Relaxed structures: Pnma PtSi(100) on I4/mmm Ba2ZrS4(001)

6 cells of PtSi(100) on 5 of Ba2ZrS4(001), with [010] along [1-10]; the film is strained by −1.5% and −2.8% in the plane and +2.6% along its normal. The learned potential PET-MAD placed the film on the substrate, for up to three pairs of terminations. DFT then relaxed up to 6 Å on each side of the interface, with the rest of the substrate held and the rest of the film rigid, and the same atoms of each slab alone.

The interface (30 Ba, 60 Pt, 60 S, 60 Si and 15 Zr atoms), relaxed in r2SCAN+rVV10:
225
Lattice="4.9585 4.9585 0 -14.8754 9.917 0 0 0 50.4" pbc="T T F"
S -4.964 4.953 6.909
S -0.006 4.953 6.909
S 4.952 4.953 6.909
S -9.923 9.911 6.909
S -4.964 9.911 6.909
Ba -2.472 2.478 7.343
Ba -7.431 7.436 7.343
Ba -2.472 7.436 7.343
Ba -12.389 12.395 7.343
Ba -7.431 12.395 7.343
Zr -4.955 4.956 9.447
Zr 0.003 4.956 9.447
Zr -14.872 9.915 9.447
Zr -9.914 9.915 9.447
Zr -4.955 9.915 9.447
S 0.006 2.477 9.482
S -2.478 4.956 9.482
S 2.48 4.956 9.482
S -9.911 7.435 9.482
S -4.952 7.435 9.482
S 0.006 7.435 9.482
S -12.395 9.915 9.482
S -7.437 9.915 9.482
S -2.478 9.915 9.482
S -9.911 12.393 9.482
Ba -2.479 2.479 11.718
Ba 2.479 2.479 11.718
Ba -7.438 7.438 11.718
Ba -2.479 7.438 11.718
Ba -7.438 12.396 11.718
S 0 0 12.061
S -4.959 4.958 12.061
S 0 4.958 12.061
S -9.917 9.917 12.061
S -4.959 9.917 12.061
S -2.479 2.479 14.784
S 2.479 2.479 14.784
S -7.438 7.438 14.784
S -2.479 7.438 14.784
S -7.438 12.396 14.784
Ba 0 0 15.127
Ba -4.959 4.958 15.127
Ba 0 4.958 15.127
Ba -9.917 9.917 15.127
Ba -4.959 9.917 15.127
Zr -2.479 2.479 17.364
S 0 2.479 17.364
Zr 2.479 2.479 17.364
S -7.438 4.959 17.364
S -2.479 4.958 17.364
S 2.479 4.958 17.364
S -9.917 7.438 17.364
Zr -7.438 7.438 17.364
S -4.959 7.438 17.364
Zr -2.479 7.438 17.364
S 0 7.438 17.364
S -12.396 9.917 17.364
S -7.438 9.917 17.364
S -9.917 12.396 17.364
Zr -7.438 12.396 17.364
Ba 0 0 19.6
Ba -4.959 4.958 19.6
Ba 0 4.958 19.6
Ba -9.917 9.917 19.6
Ba -4.959 9.917 19.6
S -2.479 2.479 19.943
S 2.479 2.479 19.943
S -7.438 7.438 19.943
S -2.479 7.438 19.943
S -7.438 12.396 19.943
S 0 0 22.666
S -4.959 4.958 22.666
S 0 4.958 22.666
S -9.917 9.917 22.666
S -4.959 9.917 22.666
Ba -2.479 2.479 23.009
Ba 2.479 2.479 23.009
Ba -7.438 7.438 23.009
Ba -2.479 7.438 23.009
Ba -7.438 12.396 23.009
Zr -0.037 0.043 25.092
Zr -4.972 4.985 25.117
S -9.899 7.467 25.135
Zr -9.899 9.919 25.15
S -2.462 9.898 25.132
S -0.087 2.453 25.201
S 2.492 4.819 25.197
S -4.989 7.434 25.238
S -7.45 9.914 25.202
Zr 0.041 4.923 25.269
Zr -4.946 9.925 25.278
S -2.473 5.061 25.382
S 0.104 7.443 25.409
S -12.423 9.991 25.441
S -9.832 12.436 25.462
Ba -2.514 7.63 27.347
Ba -7.196 12.291 27.332
S -4.922 10 27.722
Ba -12.21 12.364 27.71
S -9.829 9.742 27.849
Ba -2.753 3.032 27.921
S 0.186 4.571 27.884
S -5.239 5.111 27.885
Ba -7.426 7.542 27.864
S 4.218 5.43 28.26
Si 0.61 3.963 30.042
Si -5.672 5.323 30.034
Si -9.91 9.535 30.024
Si -1.518 1.132 30.161
Si -3.423 7.948 30.313
Si -7.586 12.088 30.388
Pt 2.253 2.331 31.005
Pt -1.424 3.351 31.037
Pt 1.219 6.025 30.998
Pt -5.611 7.488 31.021
Pt -12.039 9.347 31.024
Pt -2.901 10.153 30.96
Pt -8.424 8.022 31.12
Pt -9.789 11.646 31.084
Pt -4.252 3.858 31.208
Pt -1.791 6.349 31.192
Pt -5.969 10.481 31.252
Pt -9.978 14.513 31.311
Si 0.237 1.853 32.019
Si 2.674 4.354 32.007
Si -10.528 7.676 32.039
Si -1.435 8.492 32.032
Si -3.928 5.987 32.057
Si -8.112 10.112 32.071
Si -0.559 5.104 32.81
Si -4.662 9.212 32.783
Si -7.195 6.758 32.897
Si -11.382 10.941 32.871
Si -8.781 13.314 32.942
Si -3.047 2.62 32.961
Pt -0.841 2.918 33.937
Pt 1.608 5.362 33.936
Pt -2.52 9.503 33.945
Pt 1.967 2.552 33.996
Pt -2.154 6.682 34.045
Pt -4.982 7.051 33.956
Pt -8.756 8.333 34.029
Pt -11.579 8.707 33.963
Pt -9.144 11.151 33.988
Pt -4.631 4.2 34.067
Pt 4.448 5.041 34.082
Pt -6.291 10.83 34.069
Si -2.442 4.51 34.93
Si -9.065 6.149 34.92
Si 0.019 6.971 34.928
Si -6.577 8.645 34.923
Si -13.198 10.301 34.935
Si -10.74 12.771 34.934
Si -1.659 1.228 35.811
Si 0.82 3.708 35.811
Si -5.791 5.361 35.811
Si -3.312 7.84 35.811
Si -9.923 9.493 35.811
Si -7.444 11.972 35.811
Pt -1.369 3.429 36.781
Pt 1.11 5.909 36.781
Pt -5.501 7.562 36.781
Pt -12.113 9.214 36.781
Pt -3.022 10.041 36.781
Pt -9.633 11.694 36.781
Pt -4.193 3.772 36.858
Pt -1.714 6.251 36.858
Pt -8.325 7.904 36.858
Pt -5.846 10.383 36.858
Pt -12.458 12.036 36.858
Pt -9.978 14.515 36.858
Si 0.225 1.839 37.824
Si 2.704 4.318 37.824
Si -3.907 5.971 37.824
Si -10.518 7.624 37.824
Si -1.428 8.45 37.824
Si -8.039 10.103 37.824
Si -3.108 2.688 38.723
Si -0.628 5.168 38.723
Si -7.24 6.82 38.723
Si -4.76 9.3 38.723
Si -11.372 10.952 38.723
Si -8.892 13.432 38.723
Pt -0.915 2.975 39.618
Pt 1.564 5.454 39.618
Pt -5.047 7.107 39.618
Pt -11.658 8.76 39.618
Pt -2.568 9.586 39.618
Pt -9.179 11.239 39.618
Pt 1.914 2.628 39.705
Pt -4.697 4.281 39.705
Pt 4.394 5.108 39.705
Pt -2.218 6.761 39.705
Pt -8.829 8.413 39.705
Pt -6.35 10.893 39.705
Si -2.504 4.568 40.766
Si -9.115 6.221 40.766
Si -0.025 7.048 40.766
Si -6.636 8.7 40.766
Si -13.247 10.353 40.766
Si -10.768 12.832 40.766
Si -1.644 1.224 41.618
Si 0.836 3.703 41.618
Si -5.776 5.356 41.618
Si -3.297 7.835 41.618
Si -9.908 9.488 41.618
Si -7.429 11.967 41.618
Pt -1.31 3.367 42.491
Pt 1.169 5.847 42.491
Pt -5.442 7.5 42.491
Pt -12.054 9.152 42.491
Pt -2.963 9.979 42.491
Pt -9.574 11.632 42.491
Pt -4.208 3.785 42.616
Pt -1.728 6.264 42.616
Pt -8.34 7.917 42.616
Pt -5.86 10.396 42.616
Pt -12.472 12.049 42.616
Pt -9.992 14.528 42.616
Si 0.228 1.832 43.481
Si 2.708 4.311 43.481
Si -3.904 5.964 43.481
Si -10.515 7.617 43.481
Si -1.425 8.443 43.481
Si -8.036 10.096 43.481

The strained slab of Pnma PtSi(100) alone (60 Pt and 60 Si atoms), relaxed in r2SCAN+rVV10:
120
Lattice="4.9585 4.9585 0 -14.8754 9.917 0 0 0 26.88" pbc="T T F"
Si -1.704 1.206 6.757
Si -3.357 7.817 6.757
Si -9.968 9.47 6.758
Si 0.623 3.844 6.868
Si -5.988 5.497 6.867
Si -7.641 12.108 6.867
Pt -1.567 3.397 7.665
Pt 1.069 6.026 7.689
Pt -5.542 7.678 7.689
Pt -12.154 9.332 7.689
Pt -3.219 10.007 7.665
Pt -9.831 11.661 7.666
Pt 2.187 2.28 7.881
Pt -4.425 3.934 7.881
Pt -1.85 6.319 7.865
Pt -8.461 7.972 7.865
Pt -6.077 10.545 7.881
Pt -10.114 14.584 7.864
Si 0.066 1.873 8.686
Si 2.605 4.396 8.698
Si -4.006 6.049 8.699
Si -10.617 7.702 8.698
Si -1.587 8.483 8.687
Si -8.198 10.136 8.686
Si -3.099 2.642 9.549
Si -0.586 5.081 9.474
Si -7.198 6.734 9.474
Si -4.751 9.252 9.549
Si -11.363 10.905 9.549
Si -8.851 13.346 9.474
Pt -0.879 2.925 10.627
Pt 1.579 5.384 10.633
Pt -5.032 7.036 10.633
Pt -11.644 8.689 10.633
Pt -2.532 9.536 10.627
Pt -9.144 11.189 10.626
Pt 1.961 2.568 10.727
Pt -4.651 4.221 10.728
Pt 4.423 5.06 10.708
Pt -2.188 6.713 10.708
Pt -8.8 8.365 10.708
Pt -6.304 10.832 10.728
Si -2.472 4.526 11.594
Si -9.084 6.179 11.594
Si -0.011 6.992 11.595
Si -6.622 8.645 11.595
Si -13.233 10.298 11.595
Si -10.736 12.79 11.594
Si -1.693 1.233 12.483
Si 0.786 3.712 12.483
Si -5.825 5.365 12.483
Si -3.346 7.844 12.483
Si -9.957 9.497 12.483
Si -7.478 11.976 12.483
Pt -1.403 3.434 13.454
Pt -4.227 3.776 13.53
Pt 1.076 5.913 13.454
Pt -1.748 6.256 13.53
Pt -5.535 7.566 13.454
Pt -8.359 7.909 13.53
Pt -12.146 9.219 13.454
Pt -3.056 10.045 13.454
Pt -5.88 10.388 13.53
Pt -9.667 11.698 13.454
Pt -12.491 12.04 13.53
Pt -10.012 14.52 13.53
Si 0.191 1.843 14.497
Si 2.671 4.322 14.497
Si -3.941 5.975 14.497
Si -10.552 7.628 14.497
Si -1.462 8.454 14.497
Si -8.073 10.107 14.497
Si -3.141 2.692 15.396
Si -0.662 5.172 15.396
Si -7.273 6.825 15.396
Si -4.794 9.304 15.396
Si -11.405 10.957 15.396
Si -8.926 13.436 15.396
Pt -0.949 2.979 16.29
Pt 1.531 5.459 16.29
Pt -5.081 7.112 16.29
Pt -11.692 8.764 16.29
Pt -2.601 9.591 16.29
Pt -9.213 11.244 16.29
Pt 1.881 2.633 16.378
Pt -4.731 4.286 16.378
Pt 4.36 5.112 16.378
Pt -2.251 6.765 16.378
Pt -8.863 8.418 16.378
Pt -6.384 10.897 16.378
Si -2.538 4.572 17.439
Si -9.149 6.225 17.439
Si -0.058 7.052 17.439
Si -6.67 8.705 17.439
Si -13.281 10.357 17.439
Si -10.802 12.837 17.439
Si -1.678 1.228 18.291
Si 0.802 3.707 18.291
Si -5.81 5.36 18.291
Si -3.33 7.839 18.291
Si -9.942 9.492 18.291
Si -7.462 11.971 18.291
Pt -1.344 3.372 19.164
Pt 1.135 5.851 19.164
Pt -5.476 7.504 19.164
Pt -12.087 9.157 19.164
Pt -2.997 9.983 19.164
Pt -9.608 11.636 19.164
Pt -4.241 3.789 19.289
Pt -1.762 6.268 19.289
Pt -8.373 7.921 19.289
Pt -5.894 10.401 19.289
Pt -12.505 12.053 19.289
Pt -10.026 14.533 19.289
Si 0.194 1.836 20.153
Si 2.674 4.315 20.153
Si -3.938 5.968 20.153
Si -10.549 7.621 20.153
Si -1.458 8.447 20.153
Si -8.07 10.1 20.153
